Relaxed structures from a DFT study of these cases:
- Co (P63/mmc)
- pseudomorphic Co on Fe(100)

They can include metastable forms and reference structures, such as a clean host or a free molecule. Learned potentials proposed many of the starting structures, and made any amorphous part.

Whole layers (CoFe10, net moment 29.1 μB), relaxed in r2SCAN+rVV10 with the first 2 atoms held:
11
Lattice="2.8548 0 0 0 2.8548 0 0 0 34.8" pbc="T T F"
Fe 0 0 2
Fe 1.427 1.427 3.427
Fe 0 0 4.866
Fe 1.427 1.427 6.3
Fe 0 0 7.728
Fe 1.427 1.427 9.151
Fe 0 0 10.585
Fe 1.427 1.427 12.012
Fe 0 0 13.406
Fe 1.427 1.427 14.938
Co 0 0 16.182

Whole layers (CoFe10, net moment 24.1 μB), relaxed in PBEsol with the first 2 atoms held:
11
Lattice="2.7866 0 0 0 2.7866 0 0 0 33.9686" pbc="T T F"
Fe 0 0 1.952
Fe 1.393 1.393 3.346
Fe 0 0 4.765
Fe 1.393 1.393 6.157
Fe 0 0 7.546
Fe 1.393 1.393 8.944
Fe 0 0 10.327
Fe 1.393 1.393 11.733
Fe 0 0 13.1
Fe 1.393 1.393 14.557
Co 0 0 15.83

Whole layers (CoFe10, net moment 24.8 μB), relaxed in rev-vdW-DF2 with the first 2 atoms held:
11
Lattice="2.8129 0 0 0 2.8129 0 0 0 34.2891" pbc="T T F"
Fe 0 0 1.971
Fe 1.406 1.406 3.377
Fe 0 0 4.817
Fe 1.406 1.406 6.225
Fe 0 0 7.628
Fe 1.406 1.406 9.035
Fe 0 0 10.434
Fe 1.406 1.406 11.849
Fe 0 0 13.234
Fe 1.406 1.406 14.709
Co 0 0 16

Whole layers (CoFe10, net moment 26.2 μB), relaxed in RPBE with the first 2 atoms held:
11
Lattice="2.8608 0 0 0 2.8608 0 0 0 34.8731" pbc="T T F"
Fe 0 0 2.004
Fe 1.43 1.43 3.435
Fe 0 0 4.911
Fe 1.43 1.43 6.357
Fe 0 0 7.793
Fe 1.43 1.43 9.224
Fe 0 0 10.656
Fe 1.43 1.43 12.096
Fe 0 0 13.518
Fe 1.43 1.43 15.035
Co 0 0 16.342

Whole layers (Co2Fe10, net moment 30.9 μB), relaxed in r2SCAN+rVV10 with the first 2 atoms held:
12
Lattice="2.8548 0 0 0 2.8548 0 0 0 34.8" pbc="T T F"
Fe 0 0 2
Fe 1.427 1.427 3.427
Fe 0 0 4.866
Fe 1.427 1.427 6.294
Fe 0 0 7.721
Fe 1.427 1.427 9.142
Fe 0 0 10.571
Fe 1.427 1.427 11.99
Fe 0 0 13.415
Fe 1.427 1.427 14.833
Co 0 0 16.282
Co 1.427 1.427 17.507

Whole layers (Co2Fe10, net moment 26.2 μB), relaxed in PBEsol with the first 2 atoms held:
12
Lattice="2.7866 0 0 0 2.7866 0 0 0 33.9686" pbc="T T F"
Fe 0 0 1.952
Fe 1.393 1.393 3.346
Fe 0 0 4.762
Fe 1.393 1.393 6.156
Fe 0 0 7.542
Fe 1.393 1.393 8.94
Fe 0 0 10.328
Fe 1.393 1.393 11.723
Fe 0 0 13.127
Fe 1.393 1.393 14.53
Co 0 0 15.968
Co 1.393 1.393 17.243

Whole layers (Co2Fe10, net moment 26.8 μB), relaxed in rev-vdW-DF2 with the first 2 atoms held:
12
Lattice="2.8129 0 0 0 2.8129 0 0 0 34.2891" pbc="T T F"
Fe 0 0 1.971
Fe 1.406 1.406 3.377
Fe 0 0 4.814
Fe 1.406 1.406 6.225
Fe 0 0 7.624
Fe 1.406 1.406 9.034
Fe 0 0 10.434
Fe 1.406 1.406 11.844
Fe 0 0 13.264
Fe 1.406 1.406 14.68
Co 0 0 16.13
Co 1.406 1.406 17.419

Whole layers (Co2Fe10, net moment 28.2 μB), relaxed in RPBE with the first 2 atoms held:
12
Lattice="2.8608 0 0 0 2.8608 0 0 0 34.8731" pbc="T T F"
Fe 0 0 2.004
Fe 1.43 1.43 3.435
Fe 0 0 4.912
Fe 1.43 1.43 6.36
Fe 0 0 7.795
Fe 1.43 1.43 9.23
Fe 0 0 10.662
Fe 1.43 1.43 12.104
Fe 0 0 13.557
Fe 1.43 1.43 15.002
Co 0 0 16.48
Co 1.43 1.43 17.785

Whole layers (Co3Fe10, net moment 32.9 μB), relaxed in r2SCAN+rVV10 with the first 2 atoms held:
13
Lattice="2.8548 0 0 0 2.8548 0 0 0 34.8" pbc="T T F"
Fe 0 0 2
Fe 1.427 1.427 3.427
Fe 0 0 4.866
Fe 1.427 1.427 6.298
Fe 0 0 7.725
Fe 1.427 1.427 9.148
Fe 0 0 10.581
Fe 1.427 1.427 12.009
Fe 0 0 13.421
Fe 1.427 1.427 14.886
Co 0 0 16.247
Co 1.427 1.427 17.698
Co 0 0 18.91

Whole layers (Co3Fe10, net moment 27.8 μB), relaxed in PBEsol with the first 2 atoms held:
13
Lattice="2.7866 0 0 0 2.7866 0 0 0 33.9686" pbc="T T F"
Fe 0 0 1.952
Fe 1.393 1.393 3.346
Fe 0 0 4.763
Fe 1.393 1.393 6.157
Fe 0 0 7.542
Fe 1.393 1.393 8.943
Fe 0 0 10.325
Fe 1.393 1.393 11.73
Fe 0 0 13.111
Fe 1.393 1.393 14.55
Co 0 0 15.911
Co 1.393 1.393 17.387
Co 0 0 18.613

Whole layers (Co3Fe10, net moment 28.5 μB), relaxed in rev-vdW-DF2 with the first 2 atoms held:
13
Lattice="2.8129 0 0 0 2.8129 0 0 0 34.2891" pbc="T T F"
Fe 0 0 1.971
Fe 1.406 1.406 3.377
Fe 0 0 4.814
Fe 1.407 1.407 6.222
Fe 0 0 7.622
Fe 1.407 1.407 9.031
Fe 0 0 10.426
Fe 1.407 1.407 11.844
Fe 0 0 13.24
Fe 1.407 1.407 14.692
Co 0 0 16.064
Co 1.407 1.407 17.556
Co 0 0 18.793

Whole layers (Co3Fe10, net moment 30 μB), relaxed in RPBE with the first 2 atoms held:
13
Lattice="2.8608 0 0 0 2.8608 0 0 0 34.8731" pbc="T T F"
Fe 0 0 2.004
Fe 1.43 1.43 3.435
Fe 0 0 4.91
Fe 1.43 1.43 6.356
Fe 0 0 7.791
Fe 1.43 1.43 9.223
Fe 0 0 10.653
Fe 1.43 1.43 12.098
Fe 0 0 13.531
Fe 1.43 1.43 15.015
Co 0 0 16.414
Co 1.43 1.43 17.923
Co 0 0 19.175

Whole layers (CoFe10, net moment 29.5 μB), relaxed in r2SCAN+rVV10 with the first 2 atoms held:
11
Lattice="2.8548 0 0 0 2.8548 0 0 0 34.8" pbc="T T F"
Fe 0 0 2
Fe 1.427 1.427 3.427
Fe 0 0 4.865
Fe 1.427 1.427 6.298
Fe 0 0 7.724
Fe 1.427 1.427 9.147
Fe 0 0 10.581
Fe 1.427 1.427 11.996
Fe 0 0 13.414
Co 1.427 1.427 14.859
Fe 0 0 16.157

Whole layers (CoFe10, net moment 25.1 μB), relaxed in PBEsol with the first 2 atoms held:
11
Lattice="2.7866 0 0 0 2.7866 0 0 0 33.9686" pbc="T T F"
Fe 0 0 1.952
Fe 1.393 1.393 3.346
Fe 0 0 4.764
Fe 1.393 1.393 6.152
Fe 0 0 7.542
Fe 1.393 1.393 8.936
Fe 0 0 10.325
Fe 1.393 1.393 11.727
Fe 0 0 13.126
Co 1.393 1.393 14.565
Fe 0 0 15.911

Whole layers (CoFe10, net moment 25.7 μB), relaxed in rev-vdW-DF2 with the first 2 atoms held:
11
Lattice="2.8129 0 0 0 2.8129 0 0 0 34.2891" pbc="T T F"
Fe 0 0 1.971
Fe 1.406 1.406 3.377
Fe 0 0 4.815
Fe 1.406 1.406 6.221
Fe 0 0 7.624
Fe 1.406 1.406 9.03
Fe 0 0 10.436
Fe 1.406 1.406 11.852
Fe 0 0 13.267
Co 1.406 1.406 14.72
Fe 0 0 16.076

Whole layers (CoFe10, net moment 27.1 μB), relaxed in RPBE with the first 2 atoms held:
11
Lattice="2.8608 0 0 0 2.8608 0 0 0 34.8731" pbc="T T F"
Fe 0 0 2.004
Fe 1.43 1.43 3.435
Fe 0 0 4.91
Fe 1.43 1.43 6.357
Fe 0 0 7.793
Fe 1.43 1.43 9.227
Fe 0 0 10.67
Fe 1.43 1.43 12.115
Fe 0 0 13.562
Co 1.43 1.43 15.042
Fe 0 0 16.409
